Relaxed structures from a DFT study of the reaction InMe3 → InMe2* + Me* (dissociative adsorption) on bare β-Si3N4(0001)

They can include metastable forms, forms that only their symmetry keeps from distorting, and reference structures, such as a clean host or a free molecule. Many lattices were held, and may come from another functional. Learned potentials proposed many of the starting structures, and made any amorphous part.

A slab (3 C, 27 H, 1 In, 60 N and 45 Si atoms), relaxed in r2SCAN+rVV10 with the first 60 atoms held:
136
Lattice="13.1581 0 0 -6.5791 11.3953 0 0 0 25" pbc="T T F"
H 10.907 0.976 6
H 6.859 1.361 6
H 1.971 1.461 6
H 4.328 4.775 6
H 0.28 5.159 6
H 8.55 5.26 6
H -2.251 8.573 6
H 6.859 8.958 6
H 1.971 9.058 6
H 4.546 1.866 6.36
H -0.657 2.727 6.36
H 9.269 3.005 6.359
H -2.033 5.664 6.36
H 5.922 6.525 6.36
H 2.689 6.803 6.359
H 4.546 9.463 6.36
H -0.657 10.323 6.36
H -3.89 10.602 6.359
N 8.772 0 7.197
Si 10.487 0.212 7.197
Si 7.731 1.379 7.197
Si 1.52 2.207 7.197
N -0.203 2.392 7.197
N 4.609 2.426 7.197
N 8.752 2.779 7.197
N 2.193 3.798 7.197
Si 3.908 4.011 7.197
Si 1.152 5.177 7.197
Si 8.099 6.006 7.197
N -1.97 6.225 7.197
N 6.376 6.191 7.197
N 2.173 6.577 7.197
N -4.386 7.597 7.197
Si -2.672 7.809 7.197
Si 7.731 8.975 7.197
Si 1.52 9.804 7.197
N -0.203 9.989 7.197
N 4.609 10.023 7.197
N -4.406 10.375 7.197
N 4.386 0 8.649
N 10.985 1.02 8.649
N 1.97 1.372 8.649
N 6.783 1.406 8.649
Si 5.059 1.591 8.649
Si -1.152 2.42 8.649
Si 9.251 3.586 8.649
N -2.193 3.799 8.649
N 4.406 4.818 8.649
N 0.203 5.205 8.649
N 8.549 5.171 8.649
Si -1.52 5.389 8.649
Si 5.427 6.218 8.649
Si 2.672 7.384 8.649
N 4.386 7.597 8.649
N -2.173 8.617 8.649
N 1.97 8.969 8.649
N 6.782 9.003 8.649
Si 5.059 9.188 8.649
Si -1.152 10.017 8.649
Si -3.908 11.183 8.649
N 8.781 0.014 10.119
Si 10.513 0.208 10.132
Si 7.753 1.413 10.072
Si 1.481 2.201 10.072
N -0.239 2.367 10.117
N 4.666 2.419 10.112
N 8.744 2.832 10.121
N 2.192 3.799 10.117
Si 3.92 3.964 10.059
Si 1.16 5.188 10.07
Si 8.082 6.015 10.073
N -1.933 6.212 10.113
N 6.347 6.165 10.104
N 2.165 6.602 10.097
N 8.759 7.601 10.121
Si -2.667 7.787 10.07
Si 7.738 9.025 10.131
Si 1.487 9.829 10.054
N -0.229 9.959 10.102
N 4.622 10.009 10.092
N -4.415 10.424 10.107
N 6.833 1.328 11.539
N 2.062 1.455 11.523
N 4.342 4.807 11.535
N -2.266 8.633 11.524
N 1.985 9.025 11.515
N 4.409 0.002 11.559
N 10.994 0.935 11.642
Si 5.11 1.56 11.627
N 10.96 3.802 11.601
N 0.264 5.188 11.565
N 8.519 5.242 11.577
Si -1.499 5.388 11.65
Si 5.412 6.166 11.573
Si 2.611 7.427 11.564
N 4.37 7.579 11.639
N 6.803 8.996 11.602
Si 5.096 9.216 11.556
Si -1.18 9.992 11.625
Si -3.886 11.195 11.633
Si -1.18 2.39 11.654
Si 9.234 3.625 11.658
Si 1.312 9.997 12.749
Si 7.984 1.44 12.787
Si 1.385 2.348 12.784
Si 3.911 3.739 12.784
Si 1.423 5.26 12.796
Si 7.892 6.254 12.796
Si -2.752 7.587 12.767
N 4.685 2.37 13.048
N -0.186 2.504 13.012
N 8.741 2.828 13.046
N -1.94 6.226 13.03
N 6.267 6.279 13.045
N 2.265 6.634 13.037
N 4.481 9.832 13.007
N -0.262 9.936 13.029
N -4.402 10.491 13.019
Si 10.573 0.068 13.144
Si 7.771 9.196 13.118
N -4.394 7.636 13.234
N 2.18 11.374 13.236
N 2.248 3.81 13.264
In 4.435 7.83 13.959
C 11.083 0.881 14.715
H 10.741 1.917 14.756
C 6.962 9.141 14.802
H 12.164 0.872 14.851
H 6.202 9.902 14.977
H 6.628 8.162 15.16
H -5.336 9.392 15.436
H 10.608 0.325 15.533
C 4.121 7.218 15.976
H 3.108 6.829 16.068
H 4.849 6.442 16.213
H 4.262 8.071 16.64

A slab (3 C, 27 H, 1 In, 60 N and 45 Si atoms), relaxed in r2SCAN+rVV10 with the first 60 atoms held:
136
Lattice="13.1581 0 0 -6.5791 11.3953 0 0 0 25" pbc="T T F"
H 10.907 0.976 6
H 6.859 1.361 6
H 1.971 1.461 6
H 4.328 4.775 6
H 0.28 5.159 6
H 8.55 5.26 6
H -2.251 8.573 6
H 6.859 8.958 6
H 1.971 9.058 6
H 4.546 1.866 6.36
H -0.657 2.727 6.36
H 9.269 3.005 6.359
H -2.033 5.664 6.36
H 5.922 6.525 6.36
H 2.689 6.803 6.359
H 4.546 9.463 6.36
H -0.657 10.323 6.36
H -3.89 10.602 6.359
N 8.772 0 7.197
Si 10.487 0.212 7.197
Si 7.731 1.379 7.197
Si 1.52 2.207 7.197
N -0.203 2.392 7.197
N 4.609 2.426 7.197
N 8.752 2.779 7.197
N 2.193 3.798 7.197
Si 3.908 4.011 7.197
Si 1.152 5.177 7.197
Si 8.099 6.006 7.197
N -1.97 6.225 7.197
N 6.376 6.191 7.197
N 2.173 6.577 7.197
N -4.386 7.597 7.197
Si -2.672 7.809 7.197
Si 7.731 8.975 7.197
Si 1.52 9.804 7.197
N -0.203 9.989 7.197
N 4.609 10.023 7.197
N -4.406 10.375 7.197
N 4.386 0 8.649
N 10.985 1.02 8.649
N 1.97 1.372 8.649
N 6.783 1.406 8.649
Si 5.059 1.591 8.649
Si -1.152 2.42 8.649
Si 9.251 3.586 8.649
N -2.193 3.799 8.649
N 4.406 4.818 8.649
N 0.203 5.205 8.649
N 8.549 5.171 8.649
Si -1.52 5.389 8.649
Si 5.427 6.218 8.649
Si 2.672 7.384 8.649
N 4.386 7.597 8.649
N -2.173 8.617 8.649
N 1.97 8.969 8.649
N 6.782 9.003 8.649
Si 5.059 9.188 8.649
Si -1.152 10.017 8.649
Si -3.908 11.183 8.649
Si 10.489 0.191 10.073
Si 7.751 1.398 10.07
Si 1.481 2.201 10.072
N -0.244 2.36 10.124
N 4.66 2.423 10.106
N 8.749 2.819 10.116
N 2.19 3.799 10.116
Si 3.918 3.964 10.056
Si 1.162 5.189 10.068
Si 8.087 6.013 10.072
N -1.931 6.209 10.114
N 6.349 6.16 10.103
N 2.172 6.598 10.099
N 8.762 7.595 10.114
Si -2.662 7.79 10.072
Si 7.748 9.018 10.124
Si 1.47 9.791 10.129
N -0.235 9.961 10.1
N 4.632 10.005 10.102
N -4.424 10.422 10.1
N 2.199 11.385 10.127
N 4.386 0.016 11.52
N 6.82 1.333 11.524
N 2.04 1.448 11.519
N 4.343 4.792 11.541
N -2.271 8.65 11.511
N 10.95 0.947 11.584
Si 5.1 1.556 11.617
N 10.959 3.795 11.612
N 0.261 5.165 11.566
N 8.53 5.238 11.572
Si 5.424 6.144 11.572
Si 2.604 7.428 11.57
N 1.944 8.998 11.61
N 6.827 8.984 11.604
Si 5.138 9.203 11.558
Si -1.175 10.025 11.625
Si -3.891 11.196 11.621
Si -1.183 2.39 11.659
Si 9.229 3.615 11.656
Si -1.503 5.389 11.651
N 4.384 7.582 11.664
Si 7.956 1.427 12.776
Si 1.345 2.285 12.802
Si 3.887 3.708 12.776
Si 1.427 5.207 12.786
Si 7.918 6.259 12.792
Si -2.719 7.615 12.77
Si 3.771 11.302 12.794
N 4.682 2.354 13.048
N 8.741 2.803 13.036
N -1.927 6.238 13.026
N 6.29 6.261 13.035
N 2.336 6.537 13.013
N 4.529 9.861 13.024
N -0.316 9.973 13.018
N -4.408 10.51 13.018
N -0.234 2.387 13.05
Si 7.792 9.197 13.126
Si 1.287 9.741 13.13
N -4.371 7.642 13.234
N 2.217 3.748 13.264
N 2.149 11.376 13.251
In 4.408 7.664 13.945
C 1.738 9.027 14.79
C 6.958 9.14 14.792
H 1.495 7.973 14.914
H 6.182 9.888 14.946
H 6.634 8.158 15.144
H 2.743 9.237 15.165
H -5.356 9.412 15.439
H 1.06 9.598 15.437
C 4.347 7.085 15.993
H 5.152 6.371 16.165
H 3.377 6.629 16.19
H 4.483 7.964 16.622

A slab (3 C, 27 H, 1 In, 60 N and 45 Si atoms), relaxed in r2SCAN+rVV10 with the first 60 atoms held:
136
Lattice="13.1581 0 0 -6.5791 11.3953 0 0 0 25" pbc="T T F"
H 10.907 0.976 6
H 6.859 1.361 6
H 1.971 1.461 6
H 4.328 4.775 6
H 0.28 5.159 6
H 8.55 5.26 6
H -2.251 8.573 6
H 6.859 8.958 6
H 1.971 9.058 6
H 4.546 1.866 6.36
H -0.657 2.727 6.36
H 9.269 3.005 6.359
H -2.033 5.664 6.36
H 5.922 6.525 6.36
H 2.689 6.803 6.359
H 4.546 9.463 6.36
H -0.657 10.323 6.36
H -3.89 10.602 6.359
N 8.772 0 7.197
Si 10.487 0.212 7.197
Si 7.731 1.379 7.197
Si 1.52 2.207 7.197
N -0.203 2.392 7.197
N 4.609 2.426 7.197
N 8.752 2.779 7.197
N 2.193 3.798 7.197
Si 3.908 4.011 7.197
Si 1.152 5.177 7.197
Si 8.099 6.006 7.197
N -1.97 6.225 7.197
N 6.376 6.191 7.197
N 2.173 6.577 7.197
N -4.386 7.597 7.197
Si -2.672 7.809 7.197
Si 7.731 8.975 7.197
Si 1.52 9.804 7.197
N -0.203 9.989 7.197
N 4.609 10.023 7.197
N -4.406 10.375 7.197
N 4.386 0 8.649
N 10.985 1.02 8.649
N 1.97 1.372 8.649
N 6.783 1.406 8.649
Si 5.059 1.591 8.649
Si -1.152 2.42 8.649
Si 9.251 3.586 8.649
N -2.193 3.799 8.649
N 4.406 4.818 8.649
N 0.203 5.205 8.649
N 8.549 5.171 8.649
Si -1.52 5.389 8.649
Si 5.427 6.218 8.649
Si 2.672 7.384 8.649
N 4.386 7.597 8.649
N -2.173 8.617 8.649
N 1.97 8.969 8.649
N 6.782 9.003 8.649
Si 5.059 9.188 8.649
Si -1.152 10.017 8.649
Si -3.908 11.183 8.649
Si 10.475 0.186 10.043
Si 1.505 2.221 10.044
Si 7.732 1.397 10.077
N -0.224 2.353 10.111
N 4.636 2.411 10.111
N 8.741 2.811 10.107
N 2.203 3.807 10.116
Si 3.938 3.988 10.074
Si 1.182 5.213 10.065
Si 8.073 6.004 10.065
N -1.915 6.217 10.116
N 6.348 6.153 10.11
N 2.168 6.627 10.12
N 8.768 7.586 10.094
Si -2.669 7.787 10.068
Si 7.734 8.982 10.112
Si 1.475 9.784 10.137
N -0.244 9.966 10.116
N 4.658 10.027 10.114
N -4.449 10.418 10.117
N 2.183 11.388 10.121
N 10.843 1.068 11.497
N 6.766 1.336 11.53
N 2.055 1.467 11.506
N 4.338 4.848 11.542
N 0.248 5.064 11.538
N 8.653 5.227 11.514
N -2.296 8.657 11.52
Si 5.036 1.561 11.637
Si -1.19 2.383 11.594
Si 9.25 3.589 11.631
N -2.172 3.785 11.633
Si -1.484 5.378 11.633
Si 5.438 6.225 11.642
Si 2.682 7.452 11.638
N 4.406 7.631 11.647
N 6.825 8.875 11.579
N 2.015 9.048 11.615
Si 5.128 9.197 11.613
Si -1.173 10.013 11.65
Si -3.968 11.192 11.633
N -2.258 11.381 11.63
Si 10.268 0.009 12.689
Si 1.393 2.427 12.702
Si 7.907 1.443 12.777
Si 3.878 3.808 12.791
Si 1.367 5.295 12.782
Si 7.991 6.157 12.76
Si -2.638 7.574 12.766
N -0.192 2.148 12.995
N 4.576 2.39 13.038
N 8.731 2.802 13.018
N 6.406 6.129 13.009
N -1.816 6.222 13.037
N 2.251 6.589 13.019
N -0.304 9.908 13.036
N 4.81 10.237 12.974
N -4.755 10.539 13.02
Si 7.743 8.956 13.091
Si 1.314 9.699 13.144
N -4.288 7.573 13.2
N 2.11 11.394 13.232
N 2.18 3.829 13.263
In 13.125 0.028 13.877
H 3.04 8.722 14.653
C 6.829 8.714 14.713
C 1.976 8.962 14.705
H 5.816 9.101 14.815
H 6.741 7.637 14.865
H 1.437 8.056 14.976
H 7.459 9.119 15.514
H 1.824 9.714 15.488
C 12.816 0.486 15.952
H 12.292 1.439 16.026
H 5.648 11.091 16.418
H 0.622 0.56 16.458

A slab (3 C, 27 H, 1 In, 60 N and 45 Si atoms), relaxed in r2SCAN+rVV10 with the first 60 atoms held:
136
Lattice="13.1581 0 0 -6.5791 11.3953 0 0 0 25" pbc="T T F"
H 10.907 0.976 6
H 6.859 1.361 6
H 1.971 1.461 6
H 4.328 4.775 6
H 0.28 5.159 6
H 8.55 5.26 6
H -2.251 8.573 6
H 6.859 8.958 6
H 1.971 9.058 6
H 4.546 1.866 6.36
H -0.657 2.727 6.36
H 9.269 3.005 6.359
H -2.033 5.664 6.36
H 5.922 6.525 6.36
H 2.689 6.803 6.359
H 4.546 9.463 6.36
H -0.657 10.323 6.36
H -3.89 10.602 6.359
N 8.772 0 7.197
Si 10.487 0.212 7.197
Si 7.731 1.379 7.197
Si 1.52 2.207 7.197
N -0.203 2.392 7.197
N 4.609 2.426 7.197
N 8.752 2.779 7.197
N 2.193 3.798 7.197
Si 3.908 4.011 7.197
Si 1.152 5.177 7.197
Si 8.099 6.006 7.197
N -1.97 6.225 7.197
N 6.376 6.191 7.197
N 2.173 6.577 7.197
N -4.386 7.597 7.197
Si -2.672 7.809 7.197
Si 7.731 8.975 7.197
Si 1.52 9.804 7.197
N -0.203 9.989 7.197
N 4.609 10.023 7.197
N -4.406 10.375 7.197
N 4.386 0 8.649
N 10.985 1.02 8.649
N 1.97 1.372 8.649
N 6.783 1.406 8.649
Si 5.059 1.591 8.649
Si -1.152 2.42 8.649
Si 9.251 3.586 8.649
N -2.193 3.799 8.649
N 4.406 4.818 8.649
N 0.203 5.205 8.649
N 8.549 5.171 8.649
Si -1.52 5.389 8.649
Si 5.427 6.218 8.649
Si 2.672 7.384 8.649
N 4.386 7.597 8.649
N -2.173 8.617 8.649
N 1.97 8.969 8.649
N 6.782 9.003 8.649
Si 5.059 9.188 8.649
Si -1.152 10.017 8.649
Si -3.908 11.183 8.649
Si 10.474 0.185 10.043
Si 1.505 2.221 10.044
Si 7.732 1.397 10.077
N -0.224 2.352 10.112
N 4.636 2.411 10.111
N 8.741 2.811 10.107
N 2.202 3.807 10.113
Si 3.937 3.988 10.073
Si 1.181 5.213 10.065
Si 8.074 6.005 10.065
N -1.914 6.217 10.116
N 6.348 6.154 10.11
N 2.168 6.627 10.121
N 8.768 7.586 10.093
Si -2.669 7.787 10.068
Si 7.734 8.982 10.111
Si 1.476 9.784 10.137
N -0.244 9.965 10.116
N 4.658 10.027 10.115
N -4.449 10.418 10.117
N 2.183 11.388 10.12
N 10.843 1.068 11.497
N 6.766 1.334 11.529
N 2.054 1.466 11.506
N 4.334 4.849 11.54
N 0.247 5.066 11.538
N 8.656 5.228 11.513
N -2.297 8.657 11.521
Si 5.037 1.561 11.636
Si -1.19 2.382 11.595
Si 9.249 3.59 11.63
N -2.172 3.785 11.634
Si -1.485 5.378 11.633
Si 5.438 6.223 11.642
Si 2.682 7.452 11.638
N 4.408 7.63 11.649
N 6.825 8.875 11.578
N 2.018 9.049 11.615
Si 5.129 9.197 11.613
Si -3.967 11.192 11.632
N -2.257 11.381 11.63
Si -1.172 10.012 11.651
Si 10.271 0.008 12.69
Si 1.393 2.428 12.702
Si 7.907 1.443 12.775
Si 3.879 3.808 12.79
Si 1.368 5.296 12.781
Si 7.99 6.153 12.761
Si -2.643 7.574 12.767
N -0.192 2.147 12.997
N 4.578 2.391 13.038
N 8.724 2.806 13.015
N 6.405 6.111 13.008
N -1.82 6.222 13.036
N 2.249 6.591 13.02
N -0.301 9.908 13.035
N 4.814 10.239 12.976
N -4.753 10.539 13.02
Si 7.741 8.959 13.089
Si 1.317 9.7 13.143
N 8.691 0 13.231
N -4.295 7.572 13.2
N 2.181 3.829 13.261
In 13.133 0.03 13.884
H 3.044 8.714 14.645
C 6.821 8.701 14.704
C 1.983 8.965 14.704
H 6.618 7.63 14.766
H 5.86 9.18 14.88
H 1.436 8.067 14.986
H 7.513 8.969 15.51
H 1.845 9.723 15.484
C 12.836 0.443 15.97
H -0.427 1.519 16.115
H 5.349 11.334 16.305
H 0.525 0.071 16.547

A slab (3 C, 27 H, 1 In, 60 N and 45 Si atoms), relaxed in r2SCAN+rVV10 with the first 60 atoms held:
136
Lattice="13.1581 0 0 -6.5791 11.3953 0 0 0 25" pbc="T T F"
H 10.907 0.976 6
H 6.859 1.361 6
H 1.971 1.461 6
H 4.328 4.775 6
H 0.28 5.159 6
H 8.55 5.26 6
H -2.251 8.573 6
H 6.859 8.958 6
H 1.971 9.058 6
H 4.546 1.866 6.36
H -0.657 2.727 6.36
H 9.269 3.005 6.359
H -2.033 5.664 6.36
H 5.922 6.525 6.36
H 2.689 6.803 6.359
H 4.546 9.463 6.36
H -0.657 10.323 6.36
H -3.89 10.602 6.359
N 8.772 0 7.197
Si 10.487 0.212 7.197
Si 7.731 1.379 7.197
Si 1.52 2.207 7.197
N -0.203 2.392 7.197
N 4.609 2.426 7.197
N 8.752 2.779 7.197
N 2.193 3.798 7.197
Si 3.908 4.011 7.197
Si 1.152 5.177 7.197
Si 8.099 6.006 7.197
N -1.97 6.225 7.197
N 6.376 6.191 7.197
N 2.173 6.577 7.197
N -4.386 7.597 7.197
Si -2.672 7.809 7.197
Si 7.731 8.975 7.197
Si 1.52 9.804 7.197
N -0.203 9.989 7.197
N 4.609 10.023 7.197
N -4.406 10.375 7.197
N 4.386 0 8.649
N 10.985 1.02 8.649
N 1.97 1.372 8.649
N 6.783 1.406 8.649
Si 5.059 1.591 8.649
Si -1.152 2.42 8.649
Si 9.251 3.586 8.649
N -2.193 3.799 8.649
N 4.406 4.818 8.649
N 0.203 5.205 8.649
N 8.549 5.171 8.649
Si -1.52 5.389 8.649
Si 5.427 6.218 8.649
Si 2.672 7.384 8.649
N 4.386 7.597 8.649
N -2.173 8.617 8.649
N 1.97 8.969 8.649
N 6.782 9.003 8.649
Si 5.059 9.188 8.649
Si -1.152 10.017 8.649
Si -3.908 11.183 8.649
N 8.788 0.002 10.112
Si 10.507 0.207 10.136
Si 7.754 1.391 10.069
Si 1.477 2.205 10.071
N -0.238 2.373 10.116
N 4.653 2.414 10.111
N 8.745 2.821 10.11
N 2.194 3.798 10.132
Si 3.926 3.966 10.063
Si 1.164 5.192 10.07
Si 8.085 6.007 10.07
N -1.921 6.21 10.12
N 6.354 6.163 10.104
N 2.183 6.59 10.094
N -4.386 7.595 10.111
Si -2.649 7.783 10.072
Si 7.76 9.006 10.058
Si 1.488 9.807 10.125
N -0.233 9.961 10.099
N 4.644 10.01 10.101
N -4.429 10.426 10.111
N 6.819 1.32 11.521
N 2.025 1.448 11.539
N 4.365 4.799 11.541
N -2.283 8.65 11.519
N 6.819 8.94 11.529
N 4.379 0.005 11.558
N 11.008 0.928 11.64
Si 5.111 1.555 11.626
Si 9.237 3.594 11.648
N 10.963 3.794 11.599
N 0.271 5.205 11.574
N 8.569 5.24 11.559
Si 5.431 6.164 11.589
Si 2.62 7.437 11.553
N 4.393 7.578 11.648
N 1.967 9 11.584
Si 5.093 9.209 11.563
Si -1.153 10.018 11.631
Si -3.897 11.224 11.625
Si -1.183 2.379 11.656
Si -1.496 5.374 11.651
Si 7.999 1.384 12.755
Si 1.37 2.377 12.787
Si 3.92 3.736 12.788
Si 1.442 5.254 12.796
Si 7.926 6.2 12.791
Si -2.667 7.619 12.796
Si -5.184 9.095 12.77
N 4.662 2.351 13.049
N -0.198 2.522 13.022
N 8.706 2.811 13.016
N -1.955 6.204 13.042
N 6.32 6.273 13.037
N 2.341 6.588 13.022
N -0.289 9.91 13.013
N 4.591 9.851 13.04
N -4.409 10.463 13.041
Si 10.546 0.069 13.149
Si 1.344 9.789 13.096
N 2.188 11.353 13.176
N 2.254 3.806 13.272
N -4.373 7.631 13.257
In 4.257 7.89 13.983
C 11.078 0.88 14.717
H 10.767 1.925 14.758
C 1.764 9.069 14.784
H 12.157 0.829 14.865
H 1.55 8.012 14.938
H 2.722 9.347 15.242
H 1.025 9.627 15.375
H 10.578 0.341 15.531
H 4.963 6.065 15.803
C 4.572 7.074 15.923
H 3.624 7.061 16.46
H 5.297 7.685 16.463

A slab (3 C, 27 H, 1 In, 60 N and 45 Si atoms), relaxed in r2SCAN+rVV10 with the first 60 atoms held:
136
Lattice="13.1581 0 0 -6.5791 11.3953 0 0 0 25" pbc="T T F"
H 10.907 0.976 6
H 6.859 1.361 6
H 1.971 1.461 6
H 4.328 4.775 6
H 0.28 5.159 6
H 8.55 5.26 6
H -2.251 8.573 6
H 6.859 8.958 6
H 1.971 9.058 6
H 4.546 1.866 6.36
H -0.657 2.727 6.36
H 9.268 3.005 6.359
H -2.033 5.664 6.36
H 5.922 6.525 6.36
H 2.69 6.803 6.359
H 4.546 9.463 6.36
H -0.657 10.323 6.36
H -3.89 10.602 6.359
N 8.772 0 7.197
Si 10.487 0.212 7.197
Si 7.731 1.378 7.197
Si 1.52 2.207 7.197
N -0.203 2.392 7.197
N 4.609 2.426 7.197
N 8.752 2.779 7.197
N 2.193 3.798 7.197
Si 3.908 4.011 7.197
Si 1.152 5.177 7.197
Si 8.099 6.006 7.197
N -1.97 6.225 7.197
N 6.376 6.19 7.197
N 2.173 6.577 7.197
N -4.386 7.597 7.197
Si -2.672 7.809 7.197
Si 7.731 8.975 7.197
Si 1.52 9.804 7.197
N -0.203 9.989 7.197
N 4.609 10.023 7.197
N -4.406 10.375 7.197
N 4.386 0 8.649
N 10.985 1.02 8.649
N 1.97 1.372 8.649
N 6.782 1.406 8.649
Si 5.059 1.591 8.649
Si -1.152 2.42 8.649
Si 9.251 3.586 8.649
N -2.193 3.798 8.649
N 4.406 4.818 8.649
N 0.203 5.205 8.649
N 8.549 5.171 8.649
Si -1.52 5.39 8.649
Si 5.427 6.218 8.649
Si 2.672 7.384 8.649
N 4.386 7.597 8.649
N -2.173 8.617 8.649
N 1.97 8.969 8.649
N 6.782 9.003 8.649
Si 5.059 9.188 8.649
Si -1.152 10.017 8.649
Si -3.908 11.183 8.649
N 8.782 0.014 10.119
Si 10.513 0.207 10.133
Si 7.753 1.413 10.072
Si 1.481 2.201 10.073
N -0.239 2.367 10.117
N 4.666 2.419 10.113
N 8.744 2.832 10.121
N 2.192 3.799 10.118
Si 3.92 3.964 10.059
Si 1.159 5.188 10.07
Si 8.082 6.015 10.073
N -1.933 6.212 10.113
N 6.347 6.165 10.105
N 2.165 6.602 10.098
N 8.759 7.6 10.121
Si -2.667 7.787 10.07
Si 7.738 9.025 10.131
Si 1.487 9.829 10.055
N -0.229 9.958 10.102
N 4.623 10.009 10.093
N -4.415 10.424 10.107
N 6.833 1.328 11.54
N 2.062 1.454 11.523
N 4.342 4.805 11.537
N -2.265 8.633 11.525
N 1.984 9.024 11.517
N 4.41 0.001 11.557
N 10.994 0.934 11.642
Si 5.11 1.559 11.626
N 10.959 3.801 11.6
N 0.263 5.188 11.565
N 8.518 5.242 11.577
Si 5.412 6.165 11.574
Si 2.611 7.426 11.566
N 4.371 7.579 11.641
N 6.804 8.996 11.603
Si 5.097 9.216 11.557
Si -1.179 9.992 11.626
Si -3.885 11.196 11.632
Si -1.181 2.39 11.654
Si 9.234 3.625 11.658
Si -1.5 5.388 11.65
Si 7.984 1.439 12.787
Si 1.384 2.345 12.786
Si 3.909 3.736 12.784
Si 1.422 5.257 12.796
Si 7.893 6.255 12.796
Si -2.752 7.588 12.767
Si 1.312 9.995 12.752
N 4.682 2.368 13.047
N -0.187 2.505 13.012
N 8.743 2.826 13.046
N -1.943 6.225 13.03
N 6.268 6.281 13.045
N 2.265 6.63 13.037
N 4.483 9.833 13.007
N -0.262 9.936 13.03
N -4.4 10.492 13.019
Si 10.574 0.067 13.144
Si 7.772 9.198 13.119
N -4.393 7.636 13.236
N 2.18 11.373 13.236
N 2.247 3.807 13.266
In 4.447 7.83 13.961
C 11.083 0.878 14.717
H 10.74 1.913 14.762
C 6.965 9.148 14.804
H 12.164 0.87 14.851
H 6.204 9.908 14.977
H 6.635 8.171 15.169
H -5.331 9.405 15.434
H 10.61 0.319 15.534
C 4.135 7.238 15.983
H 3.129 6.833 16.079
H 4.875 6.477 16.235
H 4.261 8.102 16.635
